Relaxed structures: amorphous SiO2/HfO2 with an oxide layer of 75% Ba and 25% Nd

Each slab has the added oxide between SiO2 below and HfO2 above. Learned potentials melted, quenched and relaxed it. DFT then relaxed only its middle, for up to 12 steps.

A slab (Ba6Hf24Nd2O105Si24), relaxed in r2SCAN:
161
Lattice="10.5 0 0 0 10.5 0 0 0 30" pbc="T T F"
O 4.413 2.258 5.414
O 3.94 5.146 5.464
O 2.058 3.404 5.603
O 4.41 7.723 5.718
O 5.436 10.142 5.805
O 2.868 0.084 5.874
Si 3.628 3.621 5.948
O 1.858 6.798 5.873
O 9.622 7.086 5.922
O 0.536 1.276 6.111
O 7.02 7.79 6.079
Si 4.308 0.776 6.162
Si 3.434 6.524 6.2
O 0.703 9.109 6.292
O 10.113 3.799 6.443
Si 5.616 8.594 6.369
Si 0.883 2.815 6.532
Si 0.564 7.515 6.55
O 7.891 5.193 6.552
Si 1.424 10.497 6.611
Si 8.194 6.815 6.673
Si 8.693 3.921 7.217
O 8.135 2.381 7.264
O 3.928 3.719 7.536
O 4.317 1.161 7.754
O 3.536 6.479 7.81
O 1.507 2.741 8.048
O 5.439 8.671 7.986
O 0.491 7.145 8.146
O 1.609 0.13 8.233
O 6.822 0.281 8.282
O 8.406 7.182 8.254
Si 7.302 1.797 8.548
Si 4.563 2.6 8.491
O 6.127 2.892 8.589
O 8.848 4.271 8.777
Si 1.221 1.483 9.035
Si 6.03 9.64 9.136
Si 9.74 7.282 9.192
Si 3.601 6.413 9.416
O 10.214 1.546 9.529
O 4.354 4.966 9.875
O 4.204 2.373 10.049
O 9.663 8.656 9.985
O 4.703 10.244 9.955
O 7.868 1.98 10.065
O 4.913 7.231 10.127
O 7.015 8.973 10.215
Si 8.536 4.947 10.27
O 7.004 5.485 10.278
O 9.712 6.088 10.253
O 2.325 6.657 10.29
O 2.127 1.219 10.356
Si 3.745 0.934 10.657
Si 5.504 5.792 10.713
Si 9.204 1.419 10.791
Si 8.445 8.971 11.031
Ba 1.491 4.411 11.217
O 8.783 0.002 11.365
O 8.84 4.313 11.703
O 9.904 2.087 12.075
O 3.902 0.638 12.199
O 5.196 5.796 12.308
O 8.391 8.167 12.381
Ba 4.016 8.516 12.377
O 3.387 3.91 12.868
O 0.528 5.608 13.297
Si 4.074 5.221 13.417
O 7.772 1.281 13.64
Si 9.373 1.598 13.597
Ba 5.253 2.112 13.734
Hf 9.267 4.783 13.722
O 3.11 6.451 13.861
O 10.19 0.29 14.009
O 5.902 8.298 14.057
O 7.529 5.437 14.198
Nd 8.082 9.495 14.267
O 9.619 2.954 14.487
O 5.02 4.874 14.722
Hf 1.37 6.022 15.098
Hf 6.373 6.751 15.1
O 3.971 0.524 15.563
O 9.985 5.415 15.671
O 7.921 7.711 15.786
O 0.984 7.703 16.013
Ba 1.378 10.29 15.983
O 2.511 4.713 16.134
O 9.082 10.318 16.391
O 6.488 0.291 16.466
Hf 4.34 4.488 16.643
Si 4.964 0.939 16.736
O 5.076 2.602 16.658
O 5.305 6.346 16.867
Ba 9.287 3.383 17.253
Nd 9.509 7.208 17.279
Si 7.847 0.007 17.37
O 4.547 0.429 18.225
O 7.602 5.922 18.278
O 7.755 9.17 18.297
O 7.98 1.247 18.416
O 0.622 5.282 18.463
O 1.145 10.147 18.562
O 4.459 4.748 18.666
Hf 5.634 6.495 18.937
O 0.14 2.455 19.331
O 4.411 8.111 19.277
O 8.176 3.667 19.692
O 9.467 7.472 19.741
Hf 4.632 9.962 19.894
Hf 1.093 0.85 20.014
O 2.647 2.567 20.007
Hf 1.052 4.157 19.951
Ba 1.673 7.646 20.02
Hf 7.655 1.925 20.249
O 5.773 2.31 20.172
Hf 8.162 5.672 20.194
O 6.873 7.476 20.248
Hf 8.208 8.934 20.209
Hf 4.325 3.633 20.348
O 6.115 5.122 20.655
O 2.838 10.25 20.724
O 6.513 10.275 20.681
O 9.71 10.433 20.711
O 2.765 5.083 20.755
O 9.981 5.049 20.857
O 1.061 1.287 22.371
O 4.563 1.285 22.369
O 8.063 1.285 22.369
O 1.062 6.538 22.379
O 4.561 6.536 22.374
O 8.066 6.534 22.377
O 1.064 4.012 22.571
O 4.563 4.011 22.57
O 8.066 4.009 22.569
O 1.064 9.26 22.568
O 4.564 9.259 22.566
O 8.068 9.258 22.569
Hf 2.813 5.126 22.862
Hf 6.315 5.123 22.86
Hf 9.814 5.125 22.863
Hf 2.814 10.374 22.854
Hf 6.317 10.372 22.853
Hf 9.815 10.374 22.856
Hf 1.063 2.538 23.957
Hf 4.563 2.535 23.955
Hf 8.064 2.535 23.955
Hf 1.064 7.79 23.961
Hf 4.565 7.788 23.958
Hf 8.066 7.788 23.96
O 2.816 1.243 24.325
O 6.314 1.244 24.323
O 9.811 1.242 24.328
O 2.819 6.494 24.334
O 6.312 6.495 24.328
O 9.812 6.492 24.337
O 2.813 3.684 24.385
O 6.314 3.684 24.383
O 9.814 3.683 24.385
O 2.813 8.936 24.381
O 6.316 8.936 24.38
O 9.816 8.934 24.384

A slab (Ba6Hf24Nd2O105Si24), relaxed in r2SCAN:
161
Lattice="10.5 0 0 0 10.5 0 0 0 30" pbc="T T F"
O 0.461 9.756 5.344
O 0.655 1.933 5.449
O 9.621 7.134 5.539
O 3.019 0.403 5.776
O 9.746 4.379 5.843
Si 1.363 0.512 5.953
Si 9.87 8.713 6.037
O 8.379 9.39 6.027
Si 10.28 2.947 6.434
Si 9.252 5.818 6.487
O 5.738 10.232 6.456
Si 4.124 10.233 6.834
O 7.651 5.815 6.892
O 3.642 8.702 6.894
O 8.962 2.128 6.972
O 4.944 6.432 6.97
Si 7.14 9.61 7.084
O 2.16 6.698 7.433
O 0.056 8.493 7.49
O 1.25 0.537 7.569
Si 3.674 7.267 7.605
O 0.745 3.134 7.749
Si 6.43 6.566 7.685
O 6.796 8.162 7.748
O 10.139 5.967 7.843
Si 0.728 7.141 8.085
O 7.773 0.113 8.198
O 4.055 0.388 8.327
Si 8.644 1.46 8.424
Si 0.999 1.764 8.606
O 7.752 2.527 9.141
O 10.065 1.133 9.157
O 6.143 5.999 9.206
O 3.961 7.389 9.2
O 2.276 1.769 9.552
Si 3.83 1.261 9.667
Ba 2.493 4.404 9.664
O 0.993 7.335 9.707
O 4.57 2.646 9.876
Si 5.192 6.971 10.215
O 0.393 3.241 10.256
Ba 6.691 3.788 10.672
O 3.874 0.157 10.844
O 6.101 8.116 10.843
O 4.604 5.924 11.325
Si 1.247 7.784 11.3
O 2.827 8.235 11.45
Si 10.296 2.62 11.582
O 8.701 2.215 11.732
O 0.451 9.111 11.81
O 7.13 10.468 11.759
Si 3.564 9.608 12.013
O 0.59 1.311 12.183
O 0.862 6.456 12.178
Si 6.489 9.026 12.223
O 2.598 4.612 12.315
Si 7.665 1.261 12.614
O 10.473 3.895 12.642
O 6.369 2.261 12.822
Si 3.961 5.382 12.77
O 4.95 9.301 12.766
Si 0.847 10.343 12.86
Si 1.11 5.028 13.035
O 2.503 10.231 13.077
O 5.11 4.399 13.329
O 7.406 8.268 13.26
O 3.607 6.561 13.79
O 8.301 0.932 14.003
Si 5.42 2.877 14.032
O 4.115 2.04 14.272
O 0.267 10.27 14.319
O 1.236 4.933 14.586
Ba 7.173 5.973 14.81
Ba 10.413 2.422 15.133
O 6.274 3.213 15.344
Si 3.573 7.107 15.354
O 4.137 8.608 15.41
Nd 8.651 9.606 15.365
Nd 3.36 0.316 15.565
O 8.78 4.296 16.066
O 2.112 7.12 16.072
O 7.078 8.123 16.09
O 4.723 6.312 16.184
O 10.154 8.117 16.186
O 2 1.669 16.705
O 8.576 1.182 16.786
Si 1.074 8.146 16.929
Hf 7.519 3.129 16.999
Ba 2.033 4.498 17.136
Hf 5.435 8.23 17.113
O 1.826 9.587 17.078
O 5.057 10.201 17.305
O 6.625 4.649 18.077
Ba 9.087 5.995 18.267
O 0.799 7.534 18.415
Hf 1.726 0.661 18.527
O 6.773 1.994 18.645
O 6.664 7.339 18.621
O 4.059 7.423 18.556
O 0.283 1.952 18.747
O 8.797 3.228 18.67
Hf 8.893 1.013 18.824
O 3.635 1.488 18.925
O 3.672 4.474 18.949
Hf 5.473 0.575 19.124
Hf 5.263 5.689 19.128
O 10.294 10.04 19.092
O 0.706 4.767 19.193
O 7.438 10.047 19.234
O 2.198 9.672 19.959
Hf 10.459 3.397 20.235
Hf 0.395 8.445 20.193
Hf 3.757 3.029 20.333
Hf 7.312 3.375 20.322
Hf 3.578 8.264 20.329
Hf 7.03 8.4 20.295
O 5.204 9.537 20.349
O 8.964 7.703 20.522
O 5.557 4.385 20.601
O 8.78 4.607 20.716
O 5.402 1.838 20.809
O 8.776 1.81 20.768
O 1.889 2.326 20.758
O 5.382 7.04 20.812
O 1.925 7.2 20.846
O 0.153 3.111 22.444
O 3.651 3.113 22.441
O 7.152 3.114 22.441
O 0.156 8.364 22.437
O 3.654 8.363 22.439
O 7.156 8.364 22.438
O 0.153 0.584 22.637
O 3.653 0.586 22.634
O 7.155 0.588 22.636
O 0.15 5.836 22.638
O 3.654 5.836 22.637
O 7.151 5.836 22.636
Hf 1.902 1.7 22.925
Hf 5.404 1.7 22.923
Hf 8.905 1.701 22.927
Hf 1.902 6.95 22.921
Hf 8.901 6.95 22.924
Hf 5.403 6.951 22.922
Hf 0.152 4.364 24.027
Hf 3.652 4.363 24.026
Hf 7.15 4.363 24.026
Hf 0.153 9.611 24.025
Hf 3.653 9.614 24.023
Hf 7.154 9.614 24.023
O 5.402 0.26 24.448
O 1.903 3.068 24.398
O 5.402 3.067 24.396
O 8.904 3.069 24.398
O 1.902 5.509 24.449
O 1.902 8.318 24.392
O 5.405 8.319 24.394
O 8.903 8.319 24.395
O 1.903 0.259 24.451
O 8.902 0.26 24.453
O 5.402 5.51 24.45
O 8.899 5.509 24.452

A slab (Ba6Hf24Nd2O105Si24), relaxed in r2SCAN:
161
Lattice="10.5 0 0 0 10.5 0 0 0 30" pbc="T T F"
O 3.448 8.718 5.313
O 6.03 9.548 5.443
O 0.634 7.739 5.468
O 8.596 8.468 5.801
O 4.009 0.845 5.909
Si 2.166 7.961 6.039
Si 4.506 9.771 6.024
O 7.993 0.663 6.074
O 9.42 3.087 6.193
Si 7.485 9.611 6.216
O 9.349 5.873 6.284
O 2.666 6.396 6.265
O 3.148 3.468 6.377
Si 9.773 7.464 6.357
O 10.472 0.589 6.459
Si 9.185 1.55 6.752
Si 3.411 1.947 6.972
Si 9.834 4.478 6.998
Si 2.521 4.906 6.973
O 0.948 4.583 7.147
O 1.863 9.152 7.153
Si 1.078 0.036 7.514
O 2.069 1.305 7.63
O 4.611 9.432 7.622
O 7.209 9.273 7.778
O 10.144 7.732 7.934
O 4.399 2.02 8.269
O 3.348 5.159 8.33
O 8.902 1.745 8.353
O 9.188 4.302 8.487
Si 5.838 8.989 8.576
O 0.243 10.16 8.854
O 5.655 7.423 8.965
Si 10.433 8.573 9.256
Si 4.899 2.044 9.785
O 6.542 2.082 9.807
Si 8.176 1.854 9.872
Si 3.754 4.948 9.923
O 1.069 7.606 9.923
O 6.034 9.839 9.939
O 8.984 8.469 9.973
Si 9.28 4.634 10.064
O 4.09 3.396 10.293
O 0.356 4.888 10.287
O 4.195 0.848 10.647
O 8.769 3.196 10.637
O 5.009 5.713 10.565
Si 5.351 7.279 10.565
O 8.606 5.971 10.714
O 2.591 5.587 10.84
Si 1.125 6.236 10.81
O 8.568 0.634 10.923
Si 8.287 7.542 11.129
O 4.328 8.447 11.095
Si 5.033 9.997 11.282
O 6.713 7.463 11.385
O 0.402 9.931 11.641
Ba 1.887 2.368 11.777
Si 9.259 10.089 11.979
O 0.475 6.673 12.194
O 8.684 8.585 12.336
O 5.489 10.365 12.716
Si 0.757 10.017 13.291
O 3.445 3.709 13.404
O 9.656 0.108 13.514
O 0.819 3.77 13.483
O 1.816 0.566 13.786
Si 0.82 6.884 13.768
O 1.037 8.536 13.92
O 2.221 6.078 14.069
Si 2.167 4.339 14.165
O 10.236 6.358 14.766
Ba 4.297 1.699 15.051
Ba 9.761 2.586 15.469
Ba 4.905 5.871 15.452
O 2.277 4.09 15.754
O 7.424 4.124 15.782
O 6.724 7.379 15.845
O 6.592 1.675 16.239
Nd 8.489 6.123 16.281
Ba 7.345 9.734 16.39
Ba 1.531 9.559 16.557
Si 6.737 3.145 16.914
O 9.721 0.493 17.015
Nd 1.391 5.862 16.992
O 3.688 0.291 17.112
O 5.217 3.807 17.123
O 10.072 4.412 17.119
O 3.329 7.554 17.098
O 10.141 7.528 17.234
O 7.782 3.092 18.238
O 3.011 5.531 18.735
O 2.996 2.43 18.841
O 5.573 5.879 18.847
O 8.336 5.958 18.75
Hf 4.306 7.432 18.827
O 8.294 9.243 18.823
O 5.377 9.269 18.828
Hf 4.288 0.669 18.921
O 0.473 9.349 18.942
Hf 9.66 0.443 18.983
O 5.533 2.214 19.03
O 0.08 2.32 19.017
Hf 4.338 3.985 19.127
Hf 9.542 4.153 19.06
O 0.389 5.834 19.114
Hf 9.585 7.601 19.21
O 2.828 0.344 20.246
O 8.073 0.785 20.218
O 2.82 7.678 20.179
Hf 1.638 2.34 20.381
Hf 6.939 2.404 20.43
Hf 6.952 5.89 20.389
Hf 6.819 9.307 20.38
Hf 1.818 5.716 20.492
O 8.113 4.099 20.598
Hf 1.628 9.294 20.563
O 8.068 7.59 20.683
O 2.89 4.021 20.754
O 5.561 4.119 20.823
O 5.553 7.584 20.842
O 0.351 0.549 20.897
O 5.602 0.493 20.898
O 0.371 4.061 20.85
O 0.331 7.61 20.926
O 1.475 2.329 22.546
O 6.725 2.319 22.547
O 1.478 5.818 22.541
O 6.727 5.822 22.544
O 1.477 9.321 22.545
O 6.728 9.316 22.547
O 4.2 2.319 22.74
O 9.448 2.324 22.738
O 4.202 5.819 22.737
O 9.451 5.821 22.734
O 4.202 9.318 22.737
O 9.453 9.324 22.74
Hf 0.066 0.575 23.03
Hf 5.316 0.568 23.031
Hf 0.069 4.073 23.027
Hf 5.317 4.07 23.03
Hf 0.069 7.57 23.025
Hf 5.32 7.568 23.03
Hf 2.732 2.321 24.129
Hf 7.982 2.321 24.13
Hf 2.733 5.818 24.126
Hf 7.985 5.819 24.128
Hf 2.733 9.318 24.128
Hf 7.983 9.319 24.129
O 1.439 0.576 24.499
O 6.689 0.57 24.5
O 1.44 4.076 24.503
O 6.691 4.073 24.5
O 1.441 7.57 24.497
O 6.692 7.571 24.504
O 9.133 7.569 24.55
O 3.879 0.567 24.553
O 9.13 0.572 24.555
O 3.882 4.069 24.554
O 9.133 4.071 24.553
O 3.882 7.568 24.554

A slab (Ba6Hf24Nd2O105Si24), relaxed in r2SCAN:
161
Lattice="10.5 0 0 0 10.5 0 0 0 30" pbc="T T F"
O 6.463 9.793 5.426
O 0.962 0.732 5.479
O 8.982 10.395 5.487
O 3.79 0.089 5.707
O 9.45 2.54 5.727
O 8.366 7.775 5.664
O 7.145 3.904 5.806
O 9.337 5.275 6.037
Si 7.912 9.303 6.005
Si 9.97 1.032 6.087
O 4.889 5.607 6.11
O 4.597 8.189 6.154
Si 2.286 0.317 6.343
O 4.737 3.018 6.35
Si 5.062 9.721 6.264
Si 8.681 3.822 6.374
Si 5.747 4.28 6.541
Si 9.066 6.73 6.718
Si 4.341 6.861 7.015
O 0.046 7.358 7.048
O 1.889 9.407 7.055
O 2.49 1.681 7.217
O 2.732 6.909 7.36
Si 3.699 2.698 7.539
Si 1.471 7.931 7.612
O 7.829 9.237 7.638
O 9.979 0.842 7.703
O 5.452 10.163 7.803
O 8.748 3.639 7.994
O 8.011 6.479 7.978
O 3.157 4.156 8.08
O 6.177 4.528 8.092
O 5.326 6.929 8.324
O 0.675 4.201 8.718
Si 6.609 5.971 8.699
Si 6.807 9.943 8.693
O 4.516 2.015 8.758
O 1.712 8.383 9.226
Si 10.188 0.727 9.309
Si 9.703 3.712 9.315
Si 2.122 4.34 9.315
O 1.276 0.451 9.623
O 6.555 0.749 9.633
O 9.884 2.208 9.933
O 6.609 8.791 9.881
Si 4.919 1.121 10.002
Si 2.266 9.745 10.022
O 9.226 10.163 9.968
O 3.816 10.346 10.016
O 6.774 6.14 10.297
O 9.213 4.678 10.445
O 2.058 5.653 10.357
O 2.552 3.356 10.604
Si 6.695 7.624 11.012
O 5.196 1.877 11.38
Si 2.523 4.658 11.616
O 2.042 9.384 11.604
Ba 7.762 0.099 11.879
Ba 9.906 6.391 11.931
O 5.294 7.58 11.87
O 4.042 5.197 11.958
O 7.873 7.956 12.021
Si 4.405 6.6 12.779
Nd 5.808 3.532 12.886
O 1.646 4.521 12.932
O 3.053 7.488 13.084
Si 2.667 9.099 13.053
O 7.851 4.714 13.495
O 3.933 10.064 13.484
O 7.167 1.906 13.636
O 4.132 2.282 14.02
Ba 1.143 1.996 14.107
O 4.997 5.984 14.13
O 1.525 9.42 14.143
Si 4.248 0.786 14.587
Si 8.678 4.892 14.824
O 9.878 6.056 14.766
O 5.728 0.356 15.183
Si 6.969 1.496 15.172
Ba 2.36 5.533 15.336
O 9.45 3.545 15.42
O 8.323 0.73 15.622
O 3.119 0.641 15.764
Ba 5.752 7.866 15.809
O 3.212 7.803 15.989
O 6.511 2.717 16.109
O 7.838 5.565 16.124
Hf 2.044 9.296 16.148
O 1.587 3.05 16.412
O 8.188 8.465 16.387
O 0.639 0.457 16.48
Hf 9.411 6.942 16.627
O 0.278 8.42 16.59
Hf 9.35 10.072 16.797
Hf 10.293 3.573 17.246
O 0.456 5.497 17.394
Nd 6.44 4.321 17.648
Hf 2.11 1.546 17.746
O 2.873 9.954 18.029
O 5.244 6.372 18.062
O 0.273 2.092 18.505
O 3.441 2.809 18.49
O 8.774 4.17 18.473
O 8.811 0.126 18.581
O 9.351 7.127 18.659
Hf 0.549 6.007 19.399
O 1.71 7.569 19.5
O 6.544 3.197 19.629
O 6.792 8.464 19.72
O 1.48 0.45 19.926
O 1.544 4.423 19.861
Hf 5.356 7 19.889
Hf 2.538 9.281 19.86
Hf 10.027 0.657 20.047
Ba 6.177 0.602 20.114
Hf 3.367 3.748 20.314
O 7.038 5.898 20.258
Hf 8.112 4.032 20.387
Hf 8.389 7.578 20.352
O 4.317 8.882 20.591
O 9.227 2.282 20.83
O 4.269 5.507 20.761
O 9.577 5.715 20.827
O 9.556 9.229 20.821
O 4.21 2.111 20.957
O 2.882 0.404 22.505
O 8.135 0.41 22.491
O 2.882 3.894 22.512
O 8.135 3.906 22.491
O 2.885 7.392 22.505
O 8.137 7.404 22.489
O 0.16 0.406 22.701
O 5.405 0.406 22.689
O 0.16 3.904 22.704
O 5.407 3.904 22.695
O 0.163 7.406 22.696
O 5.409 7.402 22.685
Hf 4.287 2.154 22.991
Hf 9.544 2.156 22.983
Hf 4.29 5.652 22.99
Hf 9.546 5.656 22.979
Hf 4.292 9.152 22.982
Hf 9.547 9.156 22.98
Hf 1.627 0.402 24.092
Hf 6.876 0.406 24.074
Hf 1.625 3.901 24.096
Hf 6.879 3.906 24.076
Hf 1.627 7.401 24.09
Hf 6.878 7.405 24.071
O 8.166 2.16 24.448
O 8.167 5.66 24.443
O 8.166 9.156 24.441
O 2.918 2.146 24.469
O 0.475 2.153 24.52
O 5.727 2.156 24.51
O 0.475 5.656 24.516
O 2.918 5.651 24.464
O 5.728 5.659 24.51
O 2.919 9.147 24.453
O 0.476 9.154 24.517
O 5.727 9.156 24.504

A slab (Ba6Hf24Nd2O105Si24), relaxed in r2SCAN:
161
Lattice="10.5 0 0 0 10.5 0 0 0 30" pbc="T T F"
O 3.967 4.629 5.368
O 3.258 1.998 5.603
O 1.226 3.705 5.659
O 4.621 7.228 5.7
Si 2.859 3.557 5.963
O 6.643 5.344 6.03
Si 5.016 5.669 6.114
O 9.648 1.973 6.431
O 9.304 4.615 6.411
O 6.356 9.007 6.365
O 3.869 9.921 6.419
O 8.404 7.239 6.468
Si 10.417 3.417 6.641
Si 4.815 8.59 6.634
O 8.76 9.915 6.592
Si 3.644 0.997 6.849
Si 8.084 5.656 6.795
Si 7.81 8.662 6.997
Si 8.967 0.831 7.38
O 5.014 1.647 7.438
O 2.965 3.715 7.574
O 4.716 5.544 7.692
O 7.546 1.38 7.938
O 2.458 1.23 7.992
O 0.539 3.223 8.16
O 4.599 8.04 8.164
O 2.336 6.853 8.348
O 8.011 5.58 8.424
Si 2.073 2.758 8.526
Si 6.07 1.26 8.585
Si 3.93 6.607 8.59
O 7.625 8.585 8.63
O 9.85 0.458 8.674
O 5.637 10.237 8.954
O 10.43 6.488 9.148
O 0.984 8.976 9.239
Si 1.219 7.395 9.384
Si 8.99 5.993 9.719
Si 6.559 9.151 9.731
Si 0.436 10.398 9.75
O 2.406 3.411 9.971
O 6.051 2.024 10.051
O 4.028 6.075 10.114
O 1.223 1.152 10.224
O 5.608 8.17 10.566
O 9.142 4.743 10.675
O 8.683 7.321 10.747
O 1.721 7.088 10.927
O 7.562 9.74 10.886
O 10.045 9.819 10.99
Ba 9.206 2.273 11.082
Si 3.063 6.301 11.397
Si 8.849 8.826 11.357
Si 5.593 2.231 11.647
Si 2.621 3.294 11.556
O 4.033 2.564 11.783
O 2.664 4.882 12.074
O 6.262 6.213 12.114
Si 5.497 7.62 12.086
O 6.529 3.465 12.158
O 1.452 2.618 12.42
O 3.892 7.312 12.394
O 5.831 0.892 12.55
Ba 9.906 5.617 13.012
O 9.098 8.679 12.961
Si 6.307 4.874 13.091
O 6.038 8.754 13.112
O 10.457 0.57 13.427
Si 0.557 2.111 13.738
O 9.802 3.084 13.69
Si 6.264 10.297 13.726
O 4.939 4.699 13.871
O 7.859 0.158 13.96
O 7.565 5.106 14.045
Si 9.354 9.974 14.021
O 1.313 6.781 14.354
Ba 2.382 9.071 14.387
O 1.599 2.045 14.955
Nd 3.175 5.624 15.115
O 5.505 10.318 15.118
O 9.878 9.383 15.38
O 3.913 7.62 15.582
Ba 6.847 3.163 15.855
Ba 6.297 7.074 16.174
Ba 10.107 6.977 16.257
O 4.45 2.065 16.441
Hf 2.605 2.516 16.656
O 4.914 4.896 16.68
O 1.813 4.514 16.791
O 8.139 5.343 16.944
Nd 4.854 0 17.494
O 2.37 0.745 17.517
O 6.957 0.963 18.171
O 6.895 8.789 18.288
O 10.071 0.809 18.486
O 6.707 3.591 18.546
O 10.296 6.029 18.528
O 10.13 8.754 18.454
O 2.907 8.873 18.454
O 3.071 3.303 18.578
O 10.153 3.551 18.605
Hf 4.865 4.661 18.585
Hf 8.499 4.838 18.785
Hf 1.252 10.077 18.773
Hf 8.402 10.178 18.827
Hf 1.446 4.834 18.894
O 3.301 5.932 18.953
O 6.022 6.205 18.957
O 4.788 1.047 19.688
Hf 6.627 2.15 19.952
Hf 3.026 7.63 20.02
Hf 6.695 7.698 20.008
Hf 10.108 2.188 20.06
O 8.365 6.385 20.113
Hf 10.145 7.428 20.059
O 1.487 1.02 20.17
Hf 3.197 2.126 20.187
O 8.327 1.018 20.34
O 1.361 6.358 20.354
O 4.877 3.522 20.519
O 8.385 3.515 20.521
O 1.388 3.556 20.541
O 4.863 8.47 20.517
O 1.323 8.87 20.516
O 8.412 8.898 20.502
O 3.13 2.386 22.191
O 6.627 2.388 22.189
O 10.125 2.386 22.186
O 3.13 7.636 22.189
O 6.623 7.637 22.191
O 10.128 7.635 22.187
O 3.131 4.913 22.382
O 6.624 4.914 22.384
O 10.129 4.911 22.382
O 3.13 10.163 22.383
O 6.626 10.165 22.381
O 10.128 10.163 22.382
Hf 1.38 3.797 22.67
Hf 4.877 3.796 22.674
Hf 8.377 3.797 22.671
Hf 1.378 9.048 22.668
Hf 4.878 9.046 22.672
Hf 8.377 9.048 22.671
Hf 3.13 1.132 23.774
Hf 6.629 1.133 23.773
Hf 10.129 1.135 23.771
Hf 3.13 6.383 23.773
Hf 6.627 6.382 23.775
Hf 10.129 6.383 23.77
O 1.374 2.428 24.143
O 4.882 2.427 24.149
O 8.38 2.427 24.146
O 1.375 7.677 24.14
O 4.878 7.676 24.147
O 8.38 7.674 24.141
O 1.381 5.235 24.197
O 4.876 5.232 24.204
O 8.377 5.233 24.197
O 1.381 10.487 24.195
O 4.879 10.484 24.2
O 8.377 10.485 24.197

A slab (Ba6Hf24Nd2O105Si24), relaxed in r2SCAN:
161
Lattice="10.5 0 0 0 10.5 0 0 0 30" pbc="T T F"
O 2.502 4.258 5.261
O 5.231 5.897 5.483
O 10.445 3.09 5.679
Si 3.899 4.96 5.91
O 7.493 2.953 6.104
O 7.966 6.501 6.139
O 4.702 3.563 6.238
Si 1.437 3.488 6.274
Si 9.06 3.06 6.619
Si 6.396 6.218 6.627
O 0.376 6.528 6.652
O 2.119 2.193 6.938
O 3.147 6.063 6.883
Si 6.14 3.351 6.987
Si 9.309 6.097 7.022
O 9.16 4.525 7.264
O 5.918 7.503 7.482
O 1.319 4.409 7.633
O 6.425 4.864 7.564
Si 1.668 5.991 7.573
O 9.197 1.808 7.653
O 5.834 2.175 8.056
O 5.696 10.062 8.221
O 3.481 0.656 8.302
Si 2.323 1.757 8.49
O 9.209 6.753 8.47
Si 6.169 8.598 8.642
Si 5.029 0.92 8.721
O 7.749 8.847 8.833
O 0.892 1.212 9.012
Si 9.854 1.72 9.135
O 1.892 6.64 9.053
Si 8.857 7.904 9.529
O 2.898 2.696 9.685
O 9.782 3.195 9.763
O 5.314 8.104 9.871
O 10.127 8.777 9.908
O 9.288 0.697 10.248
O 5.037 1.296 10.302
Ba 6.863 4.942 10.588
Si 1.658 6.136 10.633
O 0.257 5.319 10.807
Si 3.916 2.354 10.939
O 8.137 7.354 10.928
Si 10.032 9.97 11.032
O 2.857 5.232 11.13
Si 10.069 3.891 11.248
O 4.669 3.72 11.321
Si 4.891 8.228 11.412
O 1.538 7.504 11.472
O 3.61 9.158 11.737
O 1.004 10.04 11.68
O 4.626 6.745 11.837
O 8.625 4.05 11.901
O 8.845 9.581 12.088
O 3.307 1.633 12.243
O 0.498 2.964 12.188
Si 4.167 5.159 12.246
Si 2.021 8.844 12.23
O 6.252 8.785 12.204
Si 7.841 8.332 12.253
O 5.792 5.015 12.944
O 8.151 7.625 13.645
O 3.406 5.152 13.666
Ba 7.654 2.372 13.762
Si 0.404 2.55 13.815
O 2.015 8.665 13.8
Si 3.375 1.84 13.882
O 10.206 1.134 14.059
O 1.981 2.588 14.305
O 4.726 2.635 14.276
Ba 4.518 8.607 14.62
O 10.115 3.677 14.652
O 3.464 0.525 14.831
Hf 5.209 4.738 14.875
Si 8.663 7.871 15.195
Ba 1.415 5.37 15.383
O 6.805 3.893 15.51
O 10.162 7.432 15.606
O 8.574 9.45 15.643
Ba 0.862 9.958 15.731
O 5.08 6.492 15.89
O 7.762 6.987 16.186
O 3.808 4.072 16.304
O 6.91 1.218 16.546
Nd 4.687 1.705 16.672
O 5.837 9.011 16.686
Ba 8.696 3.338 17.108
Hf 7.375 9.965 17.247
O 10.366 5.301 17.561
Hf 5.986 7.034 17.619
Hf 9.316 6.949 17.755
Si 3.732 4.513 17.859
O 3.676 0.187 17.989
O 2.312 5.126 18.216
O 7.631 5.546 18.261
O 0.111 8.491 18.316
O 4.867 5.5 18.439
O 7.675 8.152 18.415
O 3.993 3.061 18.544
O 4.588 8.159 18.875
O 0.305 3.006 18.987
O 7.273 2.953 19.316
O 7.291 10.445 19.268
Hf 0.655 4.99 19.46
O 9.708 6.521 19.756
Hf 3.904 10.036 19.784
Hf 7.362 4.846 20.121
Hf 0.449 8.117 20.285
O 2.45 1.197 20.372
O 5.169 1.196 20.423
O 1.686 6.509 20.392
O 6.482 6.678 20.352
Hf 7.295 8.506 20.39
Hf 7.357 1.492 20.547
Hf 3.883 2.689 20.5
Nd 4.001 6.674 20.486
Hf 0.61 2.029 20.611
O 9.307 1.239 20.71
O 2.261 9.107 20.736
O 2.029 3.813 20.894
O 5.442 4.147 20.949
O 9.119 4.268 20.942
O 9.165 9 20.97
O 5.546 9.247 21.012
O 0.362 2.709 22.572
O 3.859 2.709 22.573
O 7.362 2.711 22.571
O 0.363 7.959 22.574
O 3.861 7.959 22.575
O 7.365 7.96 22.574
O 0.368 5.236 22.769
O 3.866 5.235 22.768
O 7.367 5.238 22.766
O 0.366 10.485 22.768
O 3.865 10.485 22.768
O 7.366 10.486 22.766
Hf 2.116 4.121 23.058
Hf 5.616 4.122 23.056
Hf 9.116 4.123 23.056
Hf 2.115 9.371 23.06
Hf 5.615 9.373 23.058
Hf 9.115 9.372 23.058
Hf 0.366 1.458 24.156
Hf 3.866 1.458 24.157
Hf 7.367 1.459 24.155
Hf 0.368 6.707 24.159
Hf 3.868 6.706 24.159
Hf 7.368 6.707 24.158
O 2.112 2.751 24.531
O 5.613 2.752 24.527
O 9.113 2.752 24.528
O 2.113 8.001 24.534
O 5.614 8.002 24.53
O 9.116 8.002 24.532
O 2.117 0.31 24.582
O 5.618 0.311 24.581
O 9.116 0.31 24.582
O 2.119 5.559 24.583
O 5.619 5.561 24.582
O 9.117 5.561 24.582
